Relaxed structures: P63/mmc TlInS2(0001) on P3221 SiO2(01-11)

8 cells of TlInS2(0001) on 3 of SiO2(01-11), with [4-510] along [10-1-1]; the film is strained by +2.8% and −4.9% in the plane and +0.8% along its normal. The learned potential PET-MAD placed the film on the substrate, for up to three pairs of terminations. DFT then relaxed up to 6 Å on each side of the interface, with the rest of the substrate held and the rest of the film rigid, and the same atoms of each slab alone.

The interface (24 In, 108 O, 48 S, 54 Si and 24 Tl atoms), relaxed in r2SCAN+rVV10:
258
Lattice="7.311 6.8404 0 -7.311 6.8404 0 0 0 56" pbc="T T F"
O -1.329 5.478 6.964
O 3.545 5.478 6.964
O 1.108 12.318 6.964
O -3.066 3.472 7.763
O 1.808 3.472 7.763
O -0.629 10.313 7.763
Si -2.143 4.816 8.078
Si 2.731 4.816 8.078
Si 0.294 11.656 8.078
O -0.113 1.616 8.229
O -2.55 8.456 8.229
O 2.324 8.456 8.229
Si 1.31 2.265 8.649
Si -1.127 9.106 8.649
Si 3.747 9.106 8.649
O -5.008 7.83 8.777
O -0.134 7.83 8.777
O 4.74 7.83 8.777
O -3.228 5.864 8.867
O 1.646 5.864 8.867
Si -3.504 7.403 8.934
Si 1.37 7.403 8.934
Si 6.244 7.403 8.934
O -0.791 12.705 8.867
O -1.294 4.306 9.436
O 3.58 4.306 9.436
O 1.143 11.146 9.436
O 1.1 2.708 10.209
O -1.337 9.549 10.209
O 3.537 9.549 10.209
O -0.722 0.84 10.88
O -3.159 7.68 10.88
O 1.715 7.68 10.88
Si -1.28 4.703 10.968
Si 3.594 4.703 10.968
Si 1.157 11.543 10.968
O -5.162 5.973 11.251
O -0.288 5.973 11.251
O 4.586 5.973 11.251
Si 0.173 2.236 11.402
Si -2.264 9.077 11.402
Si 2.61 9.077 11.402
O -2.695 5.136 11.602
O 2.179 5.136 11.602
O -0.258 11.976 11.602
O -0.857 3.386 11.83
Si -3.714 6.329 11.822
Si 1.16 6.329 11.822
Si 6.034 6.329 11.822
O -3.294 10.226 11.83
O 1.58 10.226 11.83
O 1.107 1.922 12.657
O -1.33 8.762 12.657
O 3.544 8.762 12.657
O -3.767 6.646 13.398
O 1.107 6.646 13.398
O 5.981 6.646 13.398
Si 1.132 2.183 14.252
Si -1.305 9.024 14.252
Si 3.569 9.024 14.252
O -0.762 5.115 14.401
O 4.112 5.115 14.401
O 1.675 11.955 14.401
O -2.782 3.445 14.573
O 2.092 3.444 14.573
O -0.345 10.285 14.573
Si -4.701 6.402 14.688
Si 0.173 6.402 14.688
Si 5.047 6.402 14.688
O -0.345 2.519 14.803
O -2.782 9.36 14.803
O 2.092 9.36 14.803
O -5.636 7.689 14.975
O -0.762 7.689 14.975
O 4.112 7.689 14.975
Si -1.305 3.78 15.124
Si 3.569 3.78 15.124
Si 1.132 10.621 15.124
O -3.767 6.158 15.979
O 1.107 6.158 15.979
O 5.981 6.158 15.979
O -1.33 4.042 16.719
O 3.544 4.042 16.719
O 1.107 10.882 16.719
Si -3.742 6.419 17.574
Si 1.132 6.419 17.574
Si 6.006 6.419 17.574
O 1.675 2.51 17.722
O -0.762 9.351 17.722
O 4.112 9.351 17.722
O -0.345 0.84 17.895
O -2.782 7.68 17.895
O 2.092 7.68 17.895
Si -2.264 3.797 18.01
Si 2.61 3.797 18.01
Si 0.173 10.638 18.01
O -5.219 6.755 18.125
O -0.345 6.755 18.125
O 4.529 6.755 18.125
O -3.199 5.085 18.297
O 1.675 5.085 18.297
O -0.762 11.925 18.297
Si 1.132 1.176 18.445
Si -1.305 8.016 18.445
Si 3.569 8.016 18.445
O -1.33 3.553 19.3
O 3.544 3.553 19.3
O 1.107 10.393 19.3
O 1.107 1.437 20.041
O -1.33 8.277 20.041
O 3.544 8.277 20.041
Si -1.295 3.817 20.905
Si 3.565 3.795 20.906
O -3.229 6.723 20.896
Si 1.119 10.65 20.898
O 6.499 6.736 21.008
O 1.707 6.718 21.053
O -5.22 5.057 21.187
O -0.324 5.066 21.232
O 4.522 5.055 21.233
Si 0.147 1.162 21.31
Si -2.303 7.985 21.293
Si 2.605 8.031 21.333
O 2.083 4.117 21.443
O -2.777 4.155 21.442
O -0.353 10.994 21.452
O -0.762 2.466 21.616
O -3.213 9.283 21.607
O 1.638 9.297 21.605
Si -3.746 5.428 21.719
Si 1.154 5.394 21.801
Si -1.316 12.251 21.787
O -1.433 7.64 22.603
O -6.239 7.666 22.581
O 3.527 7.854 22.645
O -3.76 5.812 23.275
O 1.18 5.676 23.388
O 5.989 5.691 23.383
O 4.02 4.149 24.071
O -0.758 4.169 24.221
Si -6.145 7.923 24.169
Si -1.263 7.967 24.172
Si 3.583 8.028 24.248
O -0.282 9.27 24.244
O 1.752 11.015 24.186
O 2.144 2.356 24.377
Si 5.006 5.354 24.644
O 4.601 9.247 24.605
O -0.285 1.52 24.744
Si -4.537 5.422 24.658
Si 0.285 5.375 24.721
O -2.667 8.453 24.841
O 4.065 6.661 24.92
O 2.132 8.459 24.865
Si -3.728 9.667 24.873
Si 1.119 9.722 24.868
Si -1.204 2.826 24.976
O -5.606 6.642 24.952
O -0.635 6.719 24.952
O -3.609 5.075 25.855
O 1.068 4.9 26.014
O -1.679 11.701 26.006
Tl 0.114 10.807 27.072
Tl 3.243 3.844 27.186
Tl 3.384 10.039 27.283
Tl -0.531 3.623 27.359
S 1.351 2.119 29.015
S 3.231 5.359 29.134
S -2.221 8.855 29.094
S -0.393 12.156 29.127
S -0.438 5.324 29.213
S -4.07 5.354 29.247
S 1.391 8.803 29.287
S 5.104 8.806 29.326
In -4.048 7.678 30.463
In 1.417 4.222 30.642
In -2.262 11.011 30.582
In -0.389 0.963 30.709
In -2.261 4.286 30.73
In -0.439 7.811 30.703
In 1.422 11.1 30.666
In 3.229 7.8 30.762
S 5.066 6.461 32.005
S -5.895 6.61 32.002
S 3.226 3.054 32.055
S 1.415 6.501 32.058
S -2.23 6.592 32.074
S -0.404 3.149 32.198
S -0.428 10.018 32.169
S 3.233 9.99 32.243
Tl 1.411 1.929 34.405
Tl -4.073 5.349 34.405
Tl -0.417 5.349 34.405
Tl 3.238 5.349 34.405
Tl -2.245 8.769 34.405
Tl 1.411 8.769 34.405
Tl 5.066 8.769 34.405
Tl -0.417 12.189 34.405
S -0.416 3.115 36.692
S 3.239 3.115 36.692
S -5.899 6.535 36.692
S -2.244 6.535 36.692
S 1.412 6.535 36.692
S 5.067 6.535 36.692
S -0.416 9.955 36.692
S 3.239 9.955 36.692
In -0.416 0.829 38.152
In -2.244 4.25 38.152
In 1.412 4.25 38.152
In -4.072 7.67 38.152
In -0.416 7.67 38.152
In 3.239 7.67 38.152
In -2.244 11.09 38.152
In 1.412 11.09 38.152
S 1.412 1.965 39.612
S -4.071 5.385 39.612
S -0.416 5.385 39.612
S 3.24 5.385 39.612
S -2.244 8.806 39.612
S 1.412 8.806 39.612
S 5.067 8.806 39.612
S -0.416 12.226 39.612
Tl -0.416 3.151 41.899
Tl 3.239 3.151 41.899
Tl -5.899 6.572 41.899
Tl -2.244 6.572 41.899
Tl 1.412 6.572 41.899
Tl 5.067 6.572 41.899
Tl -0.416 9.992 41.899
Tl 3.239 9.992 41.899
S 1.407 1.975 44.181
S -4.074 5.343 44.188
S -0.419 5.343 44.188
S 3.237 5.343 44.188
S -2.248 8.815 44.181
S 1.407 8.815 44.181
S 5.063 8.815 44.181
S -0.419 12.184 44.188
In -0.419 0.789 45.62
In -4.075 7.63 45.62
In -0.419 7.63 45.62
In 3.236 7.63 45.62
In -2.246 4.254 45.657
In 1.41 4.254 45.657
In -2.246 11.094 45.657
In 1.41 11.094 45.657
S -0.42 3.069 47.111
S 3.235 3.069 47.111
S -5.907 6.537 47.074
S -2.251 6.537 47.074
S 1.404 6.537 47.074
S 5.06 6.537 47.074
S -0.42 9.91 47.111
S 3.235 9.91 47.111
Tl 1.415 1.843 49.039
Tl -2.241 8.683 49.039
Tl 1.415 8.683 49.039
Tl 5.07 8.683 49.039

The strained slab of P63/mmc TlInS2(0001) alone (24 In, 48 S and 24 Tl atoms), relaxed in r2SCAN+rVV10:
96
Lattice="7.311 6.8404 0 -7.311 6.8404 0 0 0 35.84" pbc="T T F"
Tl -0.416 3.212 7.052
Tl 3.24 3.212 7.054
Tl -0.416 10.052 7.053
Tl 3.24 10.053 7.053
S 1.411 1.973 8.954
S -4.071 5.35 8.995
S -0.416 5.349 8.994
S 3.24 5.35 8.994
S -2.243 8.813 8.954
S 1.412 8.813 8.954
S 5.068 8.813 8.953
S -0.417 12.189 8.994
In -0.417 0.794 10.424
In -2.244 4.248 10.449
In 1.412 4.249 10.449
In -4.072 7.635 10.424
In -0.416 7.634 10.424
In 3.24 7.635 10.424
In -2.245 11.089 10.449
In 1.411 11.089 10.449
S -0.416 3.061 11.896
S 3.239 3.061 11.898
S -5.9 6.53 11.887
S -2.244 6.53 11.887
S 1.412 6.53 11.887
S 5.067 6.53 11.887
S -0.417 9.901 11.896
S 3.239 9.902 11.897
Tl 1.41 1.889 14.174
Tl -4.073 5.309 14.174
Tl -0.418 5.309 14.174
Tl 3.238 5.309 14.174
Tl -2.245 8.729 14.174
Tl 1.41 8.729 14.174
Tl 5.066 8.729 14.174
Tl -0.418 12.149 14.174
S -0.417 3.075 16.461
S 3.239 3.075 16.461
S -5.9 6.495 16.461
S -2.245 6.495 16.461
S 1.411 6.495 16.461
S 5.067 6.495 16.461
S -0.417 9.915 16.461
S 3.239 9.915 16.461
In -0.417 0.789 17.921
In -2.245 4.21 17.921
In 1.411 4.21 17.921
In -4.072 7.63 17.921
In -0.417 7.63 17.921
In 3.239 7.63 17.921
In -2.244 11.05 17.921
In 1.411 11.05 17.921
S 1.411 1.925 19.381
S -4.072 5.345 19.381
S -0.416 5.345 19.381
S 3.239 5.345 19.381
S -2.244 8.765 19.381
S 1.411 8.765 19.381
S 5.067 8.765 19.381
S -0.416 12.186 19.381
Tl -0.417 3.111 21.668
Tl 3.239 3.111 21.668
Tl -5.9 6.532 21.668
Tl -2.244 6.532 21.668
Tl 1.411 6.532 21.668
Tl 5.067 6.532 21.668
Tl -0.417 9.952 21.668
Tl 3.239 9.952 21.668
S 1.407 1.935 23.95
S -2.249 8.775 23.95
S 1.407 8.775 23.95
S 5.062 8.775 23.95
S -4.075 5.303 23.957
S -0.419 5.303 23.957
S 3.236 5.303 23.957
S -0.419 12.144 23.957
In -0.42 0.749 25.39
In -2.246 4.214 25.427
In 1.409 4.214 25.427
In -4.075 7.59 25.39
In -0.42 7.59 25.39
In 3.236 7.59 25.39
In -2.246 11.054 25.427
In 1.409 11.054 25.427
S -5.907 6.497 26.843
S -2.252 6.497 26.843
S 1.404 6.497 26.843
S 5.059 6.497 26.843
S -0.421 3.029 26.88
S 3.235 3.029 26.88
S -0.421 9.87 26.88
S 3.235 9.87 26.88
Tl 1.414 1.803 28.809
Tl -2.242 8.643 28.809
Tl 1.414 8.643 28.809
Tl 5.07 8.643 28.809
